Relaxed surfaces of Rb4Ge19Ga4 (P-43n)

Miller indices refer to the conventional cell with roughly a = 10.8 Å. A slab's termination, or an adsorbate's site, needn't be the most stable one. Unless it was free, the lattice is the bulk crystal's, which may come from another functional.

A (111) slab (16 Ga, 76 Ge and 16 Rb atoms), relaxed in r2SCAN with the first 45 atoms held:
108
Lattice="15.2925 0 0 7.6463 13.2437 0 0 0 29.0847" pbc="T T F"
Ge 2.837 1.638 12.583
Ge 12.455 1.638 12.583
Ge 14.393 3.226 12.58
Ge 7.646 9.968 12.583
Ge 20.594 10.852 12.58
Ge 10.89 12.409 12.58
Ge 13.381 5.518 12.985
Rb 17.204 5.518 12.985
Rb 11.469 8.829 12.985
Ge 19.116 8.829 12.985
Ge 13.381 12.14 12.985
Rb 17.204 12.14 12.985
Ge 6.727 1.2 13.374
Ga 4.816 2.78 13.391
Ga 10.477 2.78 13.391
Ge 10.89 5.226 13.374
Ge 5.322 6.818 13.374
Ga 7.646 7.683 13.391
Ge 16.192 2.165 14.081
Ge 9.072 11.383 14.081
Ge 20.614 12.94 14.081
Ge 15.293 8.829 14.193
Rb 7.646 4.415 14.546
Ga 0 0 14.892
Ge 14.373 6.653 15.028
Ge 17.637 9.121 15.028
Ge 13.867 10.713 15.028
Ge 7.646 1.139 15.705
Ge 9.991 2.023 15.702
Ge 4.403 3.58 15.702
Ge 4.809 6.053 15.705
Ge 10.483 6.053 15.705
Ge 8.545 7.641 15.702
Rb 3.823 0 16.107
Ge 11.469 0 16.107
Ge 1.912 3.311 16.107
Rb 13.381 3.311 16.107
Rb 5.735 9.933 16.107
Ge 9.558 9.933 16.107
Ge 16.212 5.615 16.496
Ga 12.462 7.195 16.512
Ga 18.123 7.195 16.512
Ge 12.049 9.64 16.496
Ge 17.617 11.232 16.496
Ga 15.293 12.098 16.512
Ge 0 0 8.43
Ge 2.425 0.463 8.551
Ge 13.679 1.868 8.551
Ge 6.835 10.912 8.551
Ge 17.63 6.445 9.543
Ge 12.059 7.997 9.543
Ge 16.189 12.046 9.543
Rb 5.738 1.25 9.584
Rb 11.341 4.344 9.584
Rb 5.86 7.649 9.584
Ge 15.452 5.503 9.816
Ge 12.332 10.354 9.816
Ge 18.093 10.631 9.816
Ga 15.162 3.102 10.131
Ga 20.318 11.58 10.131
Ga 10.398 11.806 10.131
Ge 12.15 0.771 10.236
Ge 9.632 0.877 10.182
Ge 2.239 2.336 10.236
Ge 3.589 4.464 10.182
Ge 9.717 7.904 10.182
Ge 8.55 10.136 10.236
Ge 7.646 4.415 10.698
Ge 13.882 6.971 10.969
Ge 17.607 8.536 10.969
Ge 14.389 10.98 10.969
Rb 0 0 11.591
Ga 15.293 8.829 11.746
Ge 8.51 2.296 11.902
Ge 5.379 4.726 11.902
Ge 9.049 6.222 11.902
Ge 6.164 2.515 17.224
Ge 10.033 4.081 17.224
Ge 6.742 6.648 17.224
Ge 0 0 17.331
Rb 15.293 8.829 17.565
Ga 7.646 4.415 17.92
Ge 12.96 0.326 18.149
Ge 1.448 1.858 18.149
Ge 8.531 11.061 18.149
Ge 15.419 5.7 18.928
Ge 13.054 6.517 18.853
Ge 18.414 8.046 18.853
Ge 12.519 10.284 18.928
Ge 17.939 10.504 18.928
Ge 14.41 11.924 18.853
Ge 5.519 0.877 18.998
Ge 11.774 4.341 18.998
Ge 5.646 8.025 18.998
Ga 15.095 3.325 19.268
Ga 20.158 11.41 19.268
Ga 10.624 11.752 19.268
Rb 9.438 1.11 19.37
Rb 3.888 4.515 19.37
Rb 9.612 7.619 19.37
Ge 3.213 0.904 19.736
Ge 12.903 2.33 19.736
Ge 6.823 10.009 19.736
Ge 16.917 6.917 20.546
Ge 12.825 8.378 20.546
Ge 16.136 11.192 20.546
Ga 15.293 8.829 20.749
Rb 0 0 21.131

A (310) slab (24 Ga, 114 Ge and 24 Rb atoms), relaxed in r2SCAN with the first 68 atoms held:
162
Lattice="10.8135 0 0 0 34.1951 0 0 0 27.8683" pbc="T T F"
Ge 2.105 11.483 11.831
Ge 8.708 11.474 11.804
Ge 6.692 21.548 11.941
Ge 4.121 21.574 11.932
Ge 5.393 6.72 12.049
Ge 0.014 17.273 12.106
Rb 5.407 10.259 12.224
Rb 0 27.356 12.224
Ge 0.014 3.244 12.343
Ge 5.393 13.797 12.4
Ge 4.121 33.138 12.517
Ge 6.692 33.165 12.508
Ge 2.105 9.034 12.618
Ge 8.708 9.043 12.644
Ge 10.799 14.834 12.919
Ge 3.401 1.269 13.106
Ga 7.408 1.266 13.112
Ge 0 7.694 13.079
Ge 5.407 16.243 13.079
Ga 2.002 18.363 13.112
Ge 8.807 18.366 13.106
Rb 5.407 24.791 13.079
Rb 0 33.34 13.079
Ge 1.286 24.229 13.282
Ge 9.528 24.22 13.255
Ge 5.421 2.725 13.38
Ge 3.301 27.749 13.449
Ge 7.512 27.776 13.44
Ga 3.405 12.79 13.49
Ge 7.413 12.796 13.493
Ge 2.006 29.894 13.493
Ga 8.812 29.888 13.49
Rb 2.703 5.129 13.934
Rb 8.11 5.129 13.934
Ge 2.703 22.227 13.934
Ge 8.11 22.227 13.934
Ge 2.006 14.56 14.375
Ga 8.812 14.566 14.378
Ge 3.301 16.704 14.42
Ge 7.512 16.678 14.429
Ga 3.405 31.663 14.378
Ge 7.413 31.658 14.375
Ge 5.421 7.533 14.488
Ge 1.286 20.225 14.587
Ge 9.528 20.234 14.613
Ge 0 2.565 14.789
Ge 3.401 8.99 14.762
Ga 7.408 8.993 14.756
Rb 0 11.113 14.789
Rb 5.407 19.662 14.789
Ga 2.002 26.09 14.756
Ge 8.807 26.087 14.762
Ge 5.407 28.211 14.789
Ge 10.799 29.62 14.95
Ge 8.708 1.215 15.224
Ge 2.105 1.224 15.251
Ge 4.121 11.316 15.352
Ge 6.692 11.289 15.361
Ge 0.014 7.015 15.525
Ge 5.393 30.657 15.468
Rb 5.407 0 15.644
Rb 0 17.098 15.644
Ge 5.393 3.538 15.82
Ge 0.014 27.18 15.763
Ge 4.121 22.879 15.936
Ge 6.692 22.906 15.927
Ge 2.105 32.971 16.037
Ge 8.708 32.98 16.064
Rb 10.696 31.436 8.022
Ge 10.804 27.568 8.309
Rb 0.033 3.34 8.526
Ge 5.468 24.03 8.535
Ge 4.224 9.268 9.131
Ge 6.637 9.341 9.106
Ge 10.801 25.471 9.532
Rb 5.344 0.797 9.646
Ge 8.818 28.627 9.563
Ge 7.386 3.658 9.751
Ge 3.734 11.545 9.847
Ge 5.36 13.46 9.824
Ga 1.797 28.449 9.771
Ga 7.082 11.659 9.862
Ge 5.49 26.148 9.897
Ge 1.188 0.154 10.074
Ge 3.393 3.782 10.061
Ge 9.607 0.151 10.219
Ga 3.755 23.32 10.153
Ge 7.145 23.262 10.179
Ga 8.553 5.699 10.381
Rb 2.523 15.381 10.428
Ge 2.736 32.423 10.395
Ge 8.049 32.422 10.403
Ge 2.185 5.745 10.504
Rb 8.207 15.378 10.52
Ge 5.352 17.583 10.845
Ga 3.393 7.778 10.929
Ge 7.399 7.794 10.914
Ge 1.955 24.822 10.92
Ga 8.863 24.793 10.929
Ge 3.399 26.888 11.041
Ge 7.567 26.944 11.03
Ge 10.812 12.839 11.168
Rb 5.438 29.997 11.176
Ge 1.284 30.508 11.179
Ge 9.533 30.464 11.178
Ga 1.995 2.159 11.296
Ge 8.774 2.239 11.305
Rb 0.022 21.203 11.274
Ge 5.495 4.289 11.363
Ge 10.776 5.661 11.541
Ga 7.055 19.128 11.582
Ge 3.729 19.179 11.631
Rb 10.804 22.977 16.219
Ge 10.798 4.587 16.35
Ge 5.557 5.955 16.466
Ge 3.537 25.243 16.484
Ga 7.226 25.287 16.494
Ge 8.767 7.991 16.558
Ga 1.952 8.134 16.58
Ge 10.803 31.637 16.617
Ge 1.28 13.944 16.709
Ge 9.515 13.932 16.696
Rb 5.415 14.453 16.738
Ge 7.531 17.506 16.833
Ge 3.302 17.506 16.865
Ga 8.843 19.638 16.938
Ge 1.976 19.656 16.943
Ga 3.444 2.433 16.965
Ge 7.396 2.473 16.98
Ge 5.363 26.877 16.964
Ge 3.254 6.232 17.32
Ge 2.656 11.974 17.383
Ga 8.576 4.569 17.501
Ge 8.031 11.992 17.47
Rb 8.173 29.083 17.505
Ge 9.571 10.074 17.622
Rb 2.604 29.158 17.571
Ge 2.03 4.276 17.69
Ge 1.17 10.084 17.826
Ge 7.47 21.451 17.802
Ga 3.293 21.502 17.854
Ge 5.468 31.39 17.889
Ge 7.388 6.59 18.136
Ge 9.027 15.95 18.13
Ga 1.721 15.975 18.105
Ge 5.428 18.016 18.059
Ge 3.588 32.898 18.099
Ga 7.178 33.216 18.142
Rb 5.256 9.365 18.21
Ge 0.005 26.416 18.199
Ge 5.372 20.358 18.33
Ge 1.863 24.882 18.278
Ge 8.918 24.927 18.282
Ge 10.796 19.323 18.419
Ge 4.574 0.907 18.6
Ge 6.947 1.245 19.214
Ge 0.029 21.621 19.425
Ge 10.773 17.017 19.506
Ge 8.759 22.82 19.462
Rb 5.416 24.105 19.528
Ge 2.096 22.843 19.568
Rb 10.699 13 19.887

A (221) slab (24 Ga, 114 Ge and 24 Rb atoms), relaxed in r2SCAN with the first 65 atoms held:
162
Lattice="15.2925 0 0 7.6463 22.9388 0 0 0 27.8879" pbc="T T F"
Ge 6.747 3.419 11.828
Ge 7.646 15.004 11.798
Ge 22.04 20.647 11.759
Ge 7.646 9.249 11.855
Ge 3.243 5.559 12.048
Ge 6.221 11.289 12.145
Ge 4.809 1.891 12.263
Ge 10.483 1.891 12.263
Ge 9.971 18.272 12.43
Ge 11.469 14.018 12.495
Rb 19.116 14.018 12.495
Ge 9.991 9.758 12.578
Ga 2.831 3.21 12.729
Ga 12.462 3.21 12.729
Ge 6.221 16.773 12.854
Ge 18.536 22.45 12.933
Ge 14.373 1.685 13.143
Ga 7.646 18.785 13.128
Ga 7.646 13.026 13.197
Ge 6.727 7.382 13.25
Rb 15.293 5.098 13.396
Rb 13.381 10.832 13.396
Ge 17.204 10.832 13.396
Ge 9.971 12.189 13.417
Ge 12.948 20.952 13.357
Rb 9.558 22.302 13.396
Ge 21.027 22.302 13.396
Ge 8.545 2.806 13.561
Ge 16.192 8.516 13.63
Ge 15.293 20.102 13.6
Ge 15.293 14.347 13.657
Ge 4.403 10.657 13.85
Ge 16.718 16.387 13.947
Ge 2.837 6.989 14.065
Ge 12.455 6.989 14.065
Ge 5.322 0.431 14.233
Ge 11.469 19.116 14.297
Rb 19.116 19.116 14.297
Ge 12.948 14.855 14.381
Ga 4.816 8.308 14.531
Ga 10.477 8.308 14.531
Ge 12.049 4.609 14.735
Ge 16.718 21.871 14.656
Ga 7.646 0.944 14.93
Ge 8.565 6.783 14.946
Ga 15.293 18.123 14.999
Ge 16.212 12.48 15.052
Ge 2.344 3.111 15.159
Rb 5.735 4.46 15.198
Ge 9.558 4.46 15.198
Rb 7.646 10.195 15.198
Ge 5.735 15.93 15.198
Rb 9.558 15.93 15.198
Ge 12.968 17.286 15.219
Ge 15.293 2.26 15.402
Ge 14.393 7.904 15.363
Ge 6.747 13.614 15.432
Ge 7.646 19.444 15.459
Ge 18.536 15.754 15.652
Ge 21.514 21.485 15.75
Ge 4.809 12.086 15.867
Ge 10.483 12.086 15.867
Ge 2.324 5.528 16.035
Ge 3.823 1.274 16.099
Rb 11.469 1.274 16.099
Ge 7.39 4.818 7.672
Ge 6.301 10.746 8.008
Ge 18.07 14.726 8.398
Ge 9.567 5.631 8.534
Ge 15.227 21.978 8.597
Rb 3.842 3.802 8.739
Ge 6.192 1.002 8.764
Ge 11.395 3.97 8.824
Ge 9.643 8.006 8.997
Ge 17.472 22.689 9.129
Rb 7.861 17.788 9.2
Ga 7.571 2.995 9.444
Ge 6.896 6.514 9.397
Ga 7.361 8.994 9.399
Ge 6.952 14.261 9.437
Rb 9.621 12.009 9.52
Ga 20.16 15.536 9.51
Ge 14.455 19.8 9.474
Ge 1.841 0.699 9.591
Rb 13.344 0.721 9.572
Ge 18.337 12.635 9.596
Ge 9.913 2.167 9.823
Ge 15.272 9.915 9.761
Ge 5.512 12.147 9.907
Ge 13.086 10.788 10.211
Ge 16.578 15.257 10.205
Ge 4.325 0.408 10.269
Ge 15.315 4.27 10.297
Ge 16.797 6.176 10.281
Ge 20.244 19.741 10.274
Ge 12.773 13.289 10.396
Ge 8.681 21.419 10.376
Rb 3.728 8.905 10.499
Ge 11.411 8.883 10.65
Ge 12.883 4.723 10.731
Ge 10.45 19.907 10.67
Ga 12.648 20.973 10.8
Ga 18.209 21.023 10.871
Ge 16.519 11.643 11.048
Ge 19.763 17.439 11.137
Ga 15.282 7.958 11.299
Ga 15.06 13.631 11.293
Rb 13.361 17.064 11.282
Ge 16.231 19.537 11.292
Ge 0.912 2.21 11.44
Ge 5.836 5.736 11.626
Ge 12.968 7.108 11.574
Ge 9.964 15.862 11.621
Ge 17.287 17.215 11.61
Rb 7.63 0.008 11.787
Rb 9.706 5.678 11.923
Ga 18.174 13.424 16
Ge 9.971 20.021 16.172
Ga 12.446 13.431 16.356
Ge 13.783 3.97 16.491
Ga 15.25 5.947 16.609
Ge 10.787 9.725 16.57
Ge 13.302 9.754 16.625
Ge 14.366 11.874 16.696
Ga 0.105 0.209 16.775
Ge 6.808 17.549 16.826
Ge 5.382 8.318 16.993
Ge 16.646 18.751 16.953
Ge 17.346 21.16 17.016
Rb 17.21 9.478 17.133
Ge 8.512 13.014 17.168
Rb 13.499 20.917 17.227
Ge 7.809 1.514 17.332
Ge 7.749 7.503 17.278
Ge 10.091 22.366 17.278
Ge 9.138 3.608 17.582
Rb 15.28 15.2 17.649
Ge 19.791 20.982 17.586
Ge 5.491 2.259 17.705
Ge 4.053 6.243 17.682
Ga 20.067 18.55 17.715
Ge 18.154 17.084 17.805
Ge 12.626 17.409 17.794
Ge 11.734 15.149 17.948
Ga 10.288 18.135 17.865
Ge 5.09 10.653 18.024
Rb 11.561 6.522 18.056
Ga 7.483 5.278 18.263
Ga 7.567 10.904 18.266
Ge 9.416 14.935 18.43
Ge 9.273 9.1 18.539
Ge 13.852 0.767 18.662
Ge 13.057 3.041 18.674
Rb 1.721 2.955 18.775
Ge 5.261 4.448 18.798
Rb 5.554 14.538 18.764
Ge 16.263 22.6 18.804
Ge 8.255 17.055 18.88
Rb 7.853 20.487 19.395
Ga 10.662 0.929 19.519
Ge 10.767 3.404 19.559
Ge 20.083 22.137 19.859
